Relaxed structures: Cmce BaB2Se6(001) on P63/mmc CaIn2P2(10-10)

3 cells of BaB2Se6(001) on 2 of CaIn2P2(10-10), with [010] along [1-210]; the film is strained by +4.9% and +2.9% in the plane and −1.5% along its normal. The learned potential PET-MAD placed the film on the substrate, for up to three pairs of terminations. DFT then relaxed up to 6 Å on each side of the interface, with the rest of the substrate held and the rest of the film rigid, and the same atoms of each slab alone.

The interface (24 B, 12 Ba, 28 Ca, 56 In, 56 P and 72 Se atoms), relaxed in r2SCAN+rVV10:
248
Lattice="-8.0712 0 0 -4.0356 -17.422 0 0 0 60.48" pbc="T T F"
In -8.074 -5.742 7.783
In -4.039 -5.742 7.783
In -8.072 -2.959 7.768
In -4.036 -2.959 7.768
P -6.056 -7.082 8.471
P -2.021 -7.082 8.471
P -6.054 -1.614 8.46
P -2.018 -1.614 8.46
Ca -8.074 -17.253 9.803
Ca -4.039 -17.253 9.803
Ca -8.074 -8.879 9.804
Ca -4.038 -8.879 9.804
P -10.092 -15.646 10.831
P -6.057 -15.646 10.831
P -10.091 -10.486 10.826
P -6.055 -10.486 10.826
In -6.054 -2.947 10.846
In -2.018 -2.947 10.846
In -6.056 -5.749 10.853
In -2.02 -5.749 10.853
In -8.075 -14.445 11.92
In -4.04 -14.445 11.92
In -8.072 -11.68 11.917
In -4.037 -11.68 11.917
P -8.073 -6.906 11.998
P -4.038 -6.906 11.998
P -8.072 -1.799 11.997
P -4.037 -1.799 11.997
Ca -10.091 -17.346 13.163
Ca -6.055 -17.346 13.163
Ca -10.091 -8.789 13.161
Ca -6.056 -8.789 13.161
P -8.071 -15.633 14.339
P -4.036 -15.633 14.339
P -8.071 -10.5 14.339
P -4.036 -10.5 14.339
In -8.071 -5.745 14.339
In -4.036 -5.745 14.339
In -8.071 -2.966 14.339
In -4.036 -2.966 14.339
In -10.089 -14.456 15.504
In -6.053 -14.456 15.504
In -10.089 -11.677 15.504
In -6.053 -11.677 15.504
P -6.053 -6.922 15.504
P -2.018 -6.922 15.504
P -6.053 -1.789 15.504
P -2.018 -1.789 15.504
Ca -8.071 -8.711 16.669
Ca -4.036 -8.711 16.669
Ca -4.036 0 16.669
Ca 0 0 16.669
P -10.089 -15.633 17.834
P -6.053 -15.633 17.834
P -10.089 -10.5 17.834
P -6.053 -10.5 17.834
In -6.053 -5.745 17.834
In -2.018 -5.745 17.834
In -6.053 -2.966 17.834
In -2.018 -2.966 17.834
In -8.071 -14.456 18.999
In -4.036 -14.456 18.999
In -8.071 -11.677 18.999
In -4.036 -11.677 18.999
P -8.071 -6.922 18.999
P -4.036 -6.922 18.999
P -8.071 -1.789 18.999
P -4.036 -1.789 18.999
Ca -6.053 -8.711 20.164
Ca -2.018 -8.711 20.164
Ca -6.053 0 20.164
Ca -2.018 0 20.164
P -8.071 -15.633 21.329
P -4.036 -15.633 21.329
P -8.071 -10.5 21.329
P -4.036 -10.5 21.329
In -8.071 -5.745 21.329
In -4.036 -5.745 21.329
In -8.071 -2.966 21.329
In -4.036 -2.966 21.329
In -10.089 -14.456 22.494
In -6.053 -14.456 22.494
In -10.089 -11.677 22.494
In -6.053 -11.677 22.494
P -6.053 -6.922 22.494
P -2.018 -6.922 22.494
P -6.053 -1.789 22.494
P -2.018 -1.789 22.494
Ca -8.071 -8.711 23.659
Ca -4.036 -8.711 23.659
Ca -4.036 0 23.659
Ca 0 0 23.659
P -10.089 -15.633 24.824
P -6.053 -15.633 24.824
P -10.089 -10.5 24.824
P -6.053 -10.5 24.824
In -6.053 -5.745 24.824
In -2.018 -5.745 24.824
In -6.053 -2.966 24.824
In -2.018 -2.966 24.824
In -8.071 -14.456 25.989
In -4.036 -14.456 25.989
In -8.071 -11.677 25.989
In -4.036 -11.677 25.989
P -8.071 -6.922 25.989
P -4.036 -6.922 25.989
P -8.071 -1.789 25.989
P -4.036 -1.789 25.989
Ca -6.053 -8.659 27.194
Ca -2.017 -8.657 27.19
Ca -6.061 -0.045 27.188
Ca -2.027 -0.045 27.194
P -8.09 -15.638 28.297
P -4.046 -15.612 28.317
P -8.072 -10.48 28.304
P -4.026 -10.507 28.318
In -8.078 -5.778 28.416
In -4.045 -5.77 28.416
In -8.089 -2.927 28.419
In -4.052 -2.92 28.419
In -6.089 -14.454 29.449
In -10.088 -14.469 29.486
In -10.062 -11.659 29.482
In -6.068 -11.655 29.457
P -6.06 -6.915 29.526
P -2.03 -6.911 29.515
P -6.074 -1.786 29.515
P -2.033 -1.784 29.526
Ca -4.04 -8.592 30.608
Ca -0.024 -0.099 30.606
Ca -8.093 -8.533 30.682
Ca -4.072 -0.147 30.674
P -6.107 -15.681 31.737
P -10.132 -15.742 31.762
P -10.082 -10.376 31.77
P -6.076 -10.418 31.768
In -4.032 -11.702 32.594
In -8.135 -14.492 32.703
In -4.092 -14.488 32.786
In -8.093 -11.636 32.795
Se -9.808 -7.572 34.391
Se -5.84 -1.635 34.57
Se -3.753 -4.431 34.669
Se -7.557 -5.253 34.911
Se -7.742 -16.688 35.143
Se -7.473 -9.734 35.069
Se -3.896 -15.58 35.15
Se -6.332 -13.177 35.204
Se -3.474 -11.45 35.334
B -4.984 -3.148 35.703
B -9.123 -6.217 35.81
B -9.133 -8.814 35.889
B -5.048 -0.536 36.193
B -5.316 -14.624 36.275
Ba -5.099 -7.231 36.281
B -5.212 -11.96 36.401
Ba -0.622 -1.319 36.358
Se -2.534 -5.082 36.625
Ba -9.529 -14.093 36.701
Se -6.49 -4.154 36.776
Se -2.492 -9.843 36.882
Se -6.65 -15.909 37.128
Se -6.358 -10.432 37.094
Se -3.954 -2.045 37.092
Se -8.509 -7.474 37.37
Se -10.196 -17.143 37.648
Se -4.627 -13.344 37.829
Se -8.737 -13.023 39.789
Se -4.701 -7.215 39.789
Se -0.666 -1.408 39.789
Se -6.929 -16.396 40.261
Se -10.949 -15.418 40.278
Se -2.894 -10.589 40.261
Se -6.914 -9.611 40.278
Se -6.929 -4.781 40.261
Se -2.878 -3.803 40.278
B -9.484 -14.335 41.228
Ba -5.461 -12.996 41.207
B -9.484 -11.675 41.199
B -5.448 -8.528 41.228
Ba -9.497 -7.189 41.207
B -5.449 -5.868 41.199
B -1.412 -2.72 41.228
Ba -5.461 -1.382 41.207
B -1.413 -0.06 41.199
Se -3.974 -16.42 42.159
Se -7.991 -15.401 42.164
Se -8.009 -10.613 42.159
Se -3.956 -9.594 42.164
Se -3.974 -4.805 42.159
Se -7.991 -3.787 42.164
Se -10.244 -12.986 42.631
Se -6.208 -7.179 42.631
Se -2.172 -1.372 42.631
Se -6.207 -12.99 44.873
Se -2.172 -7.182 44.873
Se -6.207 -1.375 44.873
Se -8.01 -16.412 45.341
Se -3.956 -15.403 45.336
Se -3.975 -10.605 45.341
Se -7.991 -9.596 45.336
Se -8.01 -4.798 45.341
Se -3.955 -3.788 45.336
B -5.446 -14.336 46.276
Ba -9.495 -12.985 46.291
B -5.448 -11.674 46.3
B -9.482 -8.529 46.276
Ba -5.459 -7.178 46.291
B -1.413 -5.866 46.3
B -5.446 -2.722 46.276
Ba -1.423 -1.37 46.291
B -5.448 -0.059 46.3
Se -10.961 -16.393 47.243
Se -6.907 -15.427 47.227
Se -6.925 -10.585 47.243
Se -2.871 -9.62 47.227
Se -2.89 -4.778 47.243
Se -6.907 -3.812 47.227
Se -4.696 -13.021 47.709
Se -8.731 -7.213 47.709
Se -4.696 -1.406 47.709
Se -8.961 -13.029 49.889
Se -4.925 -7.222 49.889
Se -0.89 -1.414 49.889
Se -6.906 -16.245 50.518
Se -10.94 -15.622 50.523
Se -2.871 -10.437 50.518
Se -6.904 -9.815 50.523
Se -6.906 -4.63 50.518
Se -2.869 -4.007 50.523
Ba -5.59 -13.028 51.062
Ba -9.625 -7.221 51.062
Ba -5.59 -1.414 51.062
B -9.577 -14.35 51.402
B -9.577 -11.71 51.397
B -5.541 -8.543 51.402
B -5.542 -5.902 51.397
B -1.506 -2.735 51.402
B -1.506 -0.095 51.397
Se -3.953 -16.67 52.395
Se -7.987 -15.204 52.393
Se -7.988 -10.862 52.395
Se -3.951 -9.396 52.393
Se -3.953 -5.055 52.395
Se -7.987 -3.589 52.393
Se -10.427 -13.027 52.732
Se -6.391 -7.22 52.732
Se -2.356 -1.413 52.732

The strained slab of Cmce BaB2Se6(001) alone (24 B, 12 Ba and 72 Se atoms), relaxed in r2SCAN+rVV10:
108
Lattice="-8.0712 0 0 -4.0356 -17.422 0 0 0 32" pbc="T T F"
Se -5.926 -13.282 7.055
Se -1.891 -7.473 7.056
Se -5.926 -1.666 7.056
Se -7.529 -16.89 7.376
Se -11.566 -15.479 7.379
Se -3.498 -11.08 7.377
Se -7.534 -9.675 7.38
Se -7.532 -5.273 7.376
Se -3.497 -3.866 7.38
B -5.07 -14.602 8.382
B -5.071 -11.96 8.381
B -9.107 -8.794 8.383
B -9.106 -6.151 8.381
B -5.071 -2.988 8.383
B -5.069 -0.344 8.381
Ba -9.156 -13.278 8.684
Ba -5.121 -7.474 8.684
Ba -1.084 -1.668 8.684
Se -10.474 -16.502 9.26
Se -6.441 -15.866 9.258
Se -6.442 -10.697 9.261
Se -2.41 -10.056 9.259
Se -2.406 -4.889 9.261
Se -6.444 -4.25 9.259
Se -4.41 -13.279 9.876
Se -8.446 -7.471 9.876
Se -4.41 -1.665 9.876
Se -8.264 -13.271 12.04
Se -4.229 -7.464 12.04
Se -8.264 -1.657 12.04
Se -6.457 -16.644 12.512
Se -10.477 -15.667 12.528
Se -10.493 -10.837 12.512
Se -6.441 -9.859 12.528
Se -6.457 -5.03 12.512
Se -2.406 -4.052 12.528
B -9.012 -11.924 13.45
B -4.976 -6.116 13.45
B -0.941 -0.309 13.45
B -9.011 -14.583 13.479
Ba -4.989 -13.245 13.457
B -4.976 -8.776 13.479
Ba -9.025 -7.437 13.457
B -0.94 -2.969 13.479
Ba -4.989 -1.63 13.457
Se -11.573 -16.669 14.41
Se -7.519 -15.65 14.415
Se -7.537 -10.861 14.41
Se -3.484 -9.842 14.415
Se -3.502 -5.054 14.41
Se -7.519 -4.035 14.415
Se -9.772 -13.235 14.881
Se -5.736 -7.427 14.881
Se -1.7 -1.62 14.881
Se -5.735 -13.238 17.123
Se -9.771 -7.431 17.123
Se -5.735 -1.623 17.123
Se -7.538 -16.661 17.592
Se -11.555 -15.652 17.587
Se -3.503 -10.854 17.592
Se -7.519 -9.844 17.587
Se -7.538 -5.046 17.592
Se -3.483 -4.037 17.587
B -4.974 -14.585 18.527
Ba -9.023 -13.233 18.542
B -9.009 -8.777 18.527
Ba -4.987 -7.426 18.542
B -4.974 -2.97 18.527
Ba -0.951 -1.619 18.542
B -4.976 -11.922 18.551
B -9.012 -6.115 18.551
B -4.976 -0.307 18.551
Se -10.489 -16.641 19.493
Se -6.434 -15.675 19.477
Se -6.453 -10.834 19.493
Se -2.399 -9.868 19.477
Se -2.417 -5.026 19.493
Se -6.434 -4.061 19.477
Se -4.223 -13.269 19.96
Se -8.259 -7.462 19.96
Se -4.223 -1.654 19.96
Se -8.489 -13.278 22.14
Se -4.453 -7.47 22.14
Se -0.418 -1.663 22.14
Se -6.434 -16.493 22.769
Se -10.468 -15.87 22.774
Se -10.47 -10.686 22.769
Se -6.432 -10.063 22.774
Se -6.434 -4.878 22.769
Se -2.396 -4.256 22.774
Ba -5.118 -13.277 23.312
Ba -9.153 -7.47 23.312
Ba -5.117 -1.662 23.312
B -9.105 -11.958 23.648
B -5.069 -6.151 23.648
B -1.034 -0.344 23.648
B -9.104 -14.598 23.653
B -5.069 -8.791 23.653
B -1.033 -2.984 23.653
Se -11.552 -16.918 24.645
Se -7.515 -15.452 24.643
Se -7.516 -11.111 24.645
Se -3.479 -9.645 24.643
Se -3.48 -5.304 24.645
Se -7.515 -3.837 24.643
Se -9.955 -13.276 24.983
Se -5.919 -7.468 24.983
Se -1.883 -1.661 24.983
